Relaxed structures: I41/a HfGeO4(001) on Fm-3m BaS(100)

4 cells of HfGeO4(001) on 5 of BaS(100), with [010] along [01-3]; the film is strained by +4.2% and +4.2% in the plane and −3.1% along its normal. The learned potential PET-MAD placed the film on the substrate, for up to three pairs of terminations. DFT then relaxed up to 6 Å on each side of the interface, with the rest of the substrate held and the rest of the film rigid, and the same atoms of each slab alone.

The interface (30 Ba, 28 Ge, 28 Hf, 112 O and 30 S atoms), relaxed in r2SCAN+rVV10:
228
Lattice="4.517 9.034 0 -9.034 4.517 0 0 0 50.4" pbc="T T F"
Ba -2.255 2.259 7.453
S -9.032 4.519 7.459
S -4.515 4.519 7.459
S 0.002 4.519 7.459
Ba -6.772 6.776 7.453
Ba -2.255 6.776 7.453
Ba 2.262 6.776 7.453
S -4.515 9.036 7.459
S 0.002 9.036 7.459
Ba -2.255 11.293 7.453
S -2.257 2.264 10.585
Ba -9.03 4.521 10.593
Ba -4.513 4.521 10.593
Ba 0.004 4.521 10.593
S -6.774 6.781 10.585
S -2.257 6.781 10.585
S 2.26 6.781 10.585
Ba -4.513 9.038 10.593
Ba 0.004 9.038 10.593
S -2.257 11.298 10.585
S 0 0 13.801
Ba -2.259 2.259 13.801
S -4.517 4.517 13.801
S 0 4.517 13.801
Ba -6.775 6.776 13.801
Ba -2.259 6.776 13.801
Ba 2.259 6.776 13.801
S -4.517 9.034 13.801
S 0 9.034 13.801
Ba -2.258 11.293 13.801
Ba 0 0 16.995
S -2.259 2.259 16.995
Ba -4.517 4.517 16.995
Ba 0 4.517 16.995
S -6.775 6.776 16.995
S -2.259 6.776 16.995
S 2.259 6.776 16.995
Ba -4.517 9.034 16.995
Ba 0 9.034 16.995
S -2.258 11.293 16.995
Ba -2.274 2.271 20.116
Ba -2.287 6.756 20.107
S 0.004 0.082 20.222
Ba -6.761 6.815 20.235
Ba 2.243 6.755 20.218
S -4.558 9.039 20.158
S 0.043 9.064 20.157
Ba -2.248 11.287 20.187
S -0.031 4.443 20.279
S -4.532 4.505 20.301
S -2.373 6.879 23.018
S -2.162 11.286 23.241
S 2.306 6.859 23.26
Ba -0.09 8.836 23.311
Ba -4.485 9.152 23.432
Ba -4.323 13.437 23.391
Ba -0.243 4.705 23.71
Ba -4.516 4.635 23.778
S -6.925 7.17 24.016
S -2.245 1.831 24.311
O -2.427 4.628 25.358
O 3.89 8.8 25.921
O 1.239 4.902 25.976
O -6.608 5.227 25.958
O 0.044 7.921 26.047
O -3.167 7.26 26.062
O -4.455 9.995 26.06
O -0.66 11.558 26.136
Ge -1.453 1.309 26.276
Hf -7.205 7.275 26.604
Ge 0.727 6.393 26.761
O -0.135 2.339 26.93
Ge -5.966 3.921 26.911
Hf -2.679 5.466 26.986
Ge -3.802 8.597 26.963
Hf -0.33 9.746 27.051
Hf -4.864 11.732 27.053
O 1.723 9.95 27.472
O -5.292 7.773 27.628
O -4.618 4.875 27.719
O -0.68 5.713 27.715
O 2.145 7.085 27.653
O -2.346 9.426 27.717
O -2.879 12.142 27.71
O -2.321 3.814 28.536
O -6.984 6.032 28.503
O 1.511 4.351 28.599
O 3.913 8.819 28.631
O -2.976 6.86 28.708
O -0.106 8.365 28.686
O -4.678 10.419 28.699
O -0.544 11.157 28.687
Ge -3.688 3.037 29.413
Hf -0.412 4.224 29.423
Ge -8.309 5.238 29.392
Hf -4.98 6.376 29.402
Hf 1.925 8.619 29.408
Ge -6.151 9.669 29.42
Ge -1.517 7.558 29.457
Hf -2.626 10.881 29.483
O -0.135 2.127 30.13
O -2.88 1.622 30.206
O -7.431 3.895 30.242
O 2.129 6.591 30.235
O -4.592 4.356 30.254
O -0.705 6.168 30.278
O -5.251 8.365 30.268
O -2.338 8.905 30.311
O -1.822 3.906 31.125
O -6.371 6.15 31.109
O 3.281 8.869 31.138
O 0.999 4.357 31.153
O -3.534 6.607 31.169
O 0.479 8.425 31.161
O -4.05 10.685 31.16
O -1.248 11.137 31.166
Hf -1.526 1.869 31.967
Hf -6.043 4.127 31.967
Ge -2.657 5.257 31.968
Hf 0.733 6.386 31.967
Ge -7.174 7.516 31.968
Hf -3.784 8.644 31.967
Ge -0.398 9.774 31.968
Ge -4.915 12.033 31.968
O 0.51 2.141 32.804
O -4.007 4.399 32.804
O -1.307 6.114 32.803
O 2.769 6.658 32.804
O -5.824 8.373 32.803
O -1.748 8.916 32.804
O 0.951 10.631 32.803
O -3.566 12.889 32.803
O -1.748 3.271 33.662
O 0.951 4.983 33.663
O -6.265 5.53 33.662
O -3.566 7.241 33.663
O 0.511 7.788 33.662
O 3.209 9.5 33.663
O -4.006 10.047 33.662
O -1.308 11.758 33.663
Hf -3.785 2.999 34.5
Ge -0.399 4.128 34.501
Hf -8.302 5.258 34.5
Ge -4.916 6.386 34.501
Hf -1.526 7.516 34.5
Ge 1.86 8.645 34.501
Hf -6.043 9.775 34.5
Ge -2.657 10.903 34.501
O 0.458 2.778 35.337
O -4.059 5.036 35.337
O -1.255 5.478 35.337
O 2.717 7.295 35.337
O -5.772 7.736 35.337
O -1.8 9.553 35.337
O 1.003 9.995 35.337
O -3.514 12.253 35.337
O -0.67 0.52 36.197
O -5.187 2.778 36.197
O -2.385 3.219 36.197
O 1.588 5.037 36.197
O -6.902 5.477 36.197
O -2.929 7.296 36.197
O -0.126 7.736 36.197
O -4.643 9.994 36.197
Ge -1.528 1.869 37.033
Ge -6.045 4.128 37.033
Hf -2.655 5.257 37.032
Ge 0.731 6.386 37.033
Hf -7.172 7.515 37.032
Ge -3.786 8.645 37.033
Hf -0.396 9.774 37.032
Hf -4.913 12.032 37.032
O -0.178 2.726 37.869
O -4.695 4.985 37.869
O -0.619 5.529 37.87
O 2.08 7.243 37.869
O -5.136 7.787 37.87
O -2.437 9.502 37.869
O 1.64 10.046 37.87
O -2.877 12.304 37.87
O -2.421 3.858 38.763
O 1.624 4.398 38.762
O -6.938 6.117 38.763
O -2.893 6.657 38.762
O -0.163 8.375 38.763
O 3.882 8.915 38.762
O -4.68 10.634 38.763
O -0.635 11.174 38.762
Ge -3.787 2.998 39.576
Hf -0.398 4.127 39.59
Ge -8.304 5.257 39.576
Hf -4.915 6.386 39.59
Ge -1.528 7.515 39.576
Hf 1.861 8.644 39.59
Ge -6.045 9.774 39.576
Hf -2.656 10.903 39.59
O -2.926 1.625 40.348
O -0.133 2.114 40.347
O -7.443 3.883 40.348
O -4.65 4.372 40.347
O -0.667 6.141 40.348
O 2.126 6.631 40.347
O -5.184 8.4 40.348
O -2.392 8.889 40.347
O -1.879 3.852 41.385
O 1.077 4.404 41.384
O -6.396 6.11 41.385
O -3.44 6.662 41.384
O 0.38 8.369 41.385
O 3.335 8.921 41.384
O -4.137 10.627 41.385
O -1.182 11.179 41.384
Hf -1.53 1.869 42.014
Hf -6.047 4.127 42.014
Hf 0.728 6.386 42.014
Hf -3.789 8.644 42.014
Ge -2.659 5.256 42.278
Ge -7.176 7.515 42.278
Ge -0.401 9.773 42.278
Ge -4.918 12.032 42.278
O 0.325 2.33 42.935
O -4.192 4.589 42.935
O -1.126 5.925 42.937
O 2.583 6.847 42.935
O -5.643 8.183 42.937
O -1.934 9.106 42.935
O 1.132 10.442 42.937
O -3.385 12.7 42.937

The strained slab of I41/a HfGeO4(001) alone (28 Ge, 28 Hf and 112 O atoms), relaxed in r2SCAN+rVV10:
168
Lattice="4.517 9.034 0 -9.034 4.517 0 0 0 30.24" pbc="T T F"
O -2.203 3.416 6.687
O 1.388 4.867 6.688
O -6.72 5.674 6.687
O -3.129 7.125 6.688
O 0.056 7.933 6.687
O 3.647 9.384 6.688
O -4.461 10.191 6.687
O -0.87 11.642 6.688
Ge -1.537 1.883 7.344
Ge -6.054 4.141 7.344
Ge 0.722 6.4 7.344
Ge -3.795 8.658 7.344
Hf -2.666 5.27 7.601
Hf -7.183 7.529 7.601
Hf -0.407 9.787 7.601
Hf -4.924 12.046 7.601
O -0.13 2.657 8.235
O -4.647 4.916 8.235
O -0.685 5.625 8.235
O 2.128 7.174 8.235
O -5.202 7.884 8.235
O -2.389 9.433 8.235
O 1.574 10.142 8.235
O -2.943 12.401 8.235
O -2.419 3.879 9.276
O 1.605 4.403 9.275
O -6.936 6.137 9.276
O -2.912 6.662 9.275
O -0.16 8.396 9.276
O 3.863 8.92 9.275
O -4.677 10.654 9.276
O -0.654 11.179 9.275
Ge -3.794 3.011 10.041
Hf -0.407 4.141 10.035
Ge -8.311 5.269 10.041
Hf -4.924 6.399 10.035
Ge -1.536 7.528 10.041
Hf 1.852 8.658 10.035
Ge -6.053 9.786 10.041
Hf -2.665 10.916 10.035
O -2.939 1.646 10.852
O -0.133 2.117 10.853
O -7.456 3.904 10.852
O -4.65 4.376 10.853
O -0.68 6.163 10.852
O 2.126 6.634 10.853
O -5.197 8.421 10.852
O -2.391 8.893 10.853
O -1.806 3.917 11.765
O 0.992 4.363 11.765
O -6.324 6.176 11.765
O -3.525 6.622 11.765
O 0.452 8.434 11.765
O 3.251 8.88 11.765
O -4.065 10.693 11.765
O -1.266 11.139 11.765
Hf -1.534 1.882 12.581
Hf -6.051 4.14 12.581
Ge -2.666 5.27 12.582
Hf 0.724 6.399 12.581
Ge -7.183 7.528 12.582
Hf -3.793 8.657 12.581
Ge -0.407 9.787 12.582
Ge -4.924 12.045 12.582
O 0.502 2.154 13.418
O -4.015 4.412 13.418
O -1.316 6.127 13.417
O 2.76 6.671 13.418
O -5.833 8.385 13.417
O -1.757 8.929 13.418
O 0.943 10.644 13.417
O -3.574 12.902 13.417
O -1.756 3.284 14.276
O 0.942 4.996 14.277
O -6.273 5.543 14.276
O -3.575 7.254 14.277
O 0.502 7.801 14.276
O 3.201 9.513 14.277
O -4.015 10.059 14.276
O -1.316 11.771 14.277
Hf -3.793 3.012 15.114
Ge -0.407 4.141 15.115
Hf -8.31 5.271 15.114
Ge -4.924 6.399 15.115
Hf -1.535 7.529 15.114
Ge 1.851 8.658 15.115
Hf -6.052 9.788 15.114
Ge -2.666 10.916 15.115
O 0.45 2.791 15.951
O -4.067 5.049 15.951
O -1.264 5.491 15.951
O 2.708 7.308 15.951
O -5.781 7.749 15.951
O -1.809 9.566 15.951
O 0.995 10.008 15.951
O -3.522 12.266 15.951
O -0.679 0.533 16.811
O -5.196 2.791 16.811
O -2.393 3.232 16.811
O 1.58 5.05 16.811
O -6.91 5.49 16.811
O -2.937 7.308 16.811
O -0.135 7.749 16.811
O -4.652 10.007 16.811
Ge -1.536 1.882 17.648
Ge -6.053 4.141 17.648
Hf -2.664 5.269 17.646
Ge 0.722 6.399 17.648
Hf -7.181 7.528 17.646
Ge -3.795 8.658 17.648
Hf -0.405 9.786 17.646
Hf -4.922 12.045 17.646
O -0.187 2.739 18.483
O -4.704 4.997 18.483
O -0.627 5.542 18.484
O 2.072 7.256 18.483
O -5.144 7.8 18.484
O -2.445 9.514 18.483
O 1.631 10.059 18.484
O -2.886 12.317 18.484
O -2.43 3.871 19.377
O 1.615 4.411 19.376
O -6.947 6.129 19.377
O -2.902 6.669 19.376
O -0.171 8.388 19.377
O 3.874 8.928 19.376
O -4.688 10.646 19.377
O -0.643 11.186 19.376
Ge -3.796 3.011 20.19
Hf -0.407 4.14 20.204
Ge -8.313 5.27 20.19
Hf -4.924 6.398 20.204
Ge -1.537 7.528 20.19
Hf 1.852 8.657 20.204
Ge -6.054 9.787 20.19
Hf -2.665 10.915 20.204
O -2.934 1.637 20.962
O -0.142 2.127 20.961
O -7.451 3.896 20.962
O -4.659 4.385 20.961
O -0.676 6.154 20.962
O 2.117 6.644 20.961
O -5.193 8.413 20.962
O -2.4 8.902 20.961
O -1.887 3.864 21.999
O 1.068 4.417 21.998
O -6.404 6.123 21.999
O -3.449 6.675 21.998
O 0.371 8.381 21.999
O 3.327 8.934 21.998
O -4.146 10.64 21.999
O -1.19 11.192 21.998
Hf -1.539 1.881 22.628
Hf -6.056 4.14 22.628
Hf 0.72 6.398 22.628
Hf -3.797 8.657 22.628
Ge -2.668 5.269 22.892
Ge -7.185 7.528 22.892
Ge -0.41 9.786 22.892
Ge -4.927 12.045 22.892
O 0.316 2.343 23.549
O -4.201 4.602 23.549
O 2.575 6.86 23.549
O -1.942 9.119 23.549
O -1.135 5.938 23.551
O -5.652 8.196 23.551
O 1.123 10.455 23.551
O -3.394 12.713 23.551
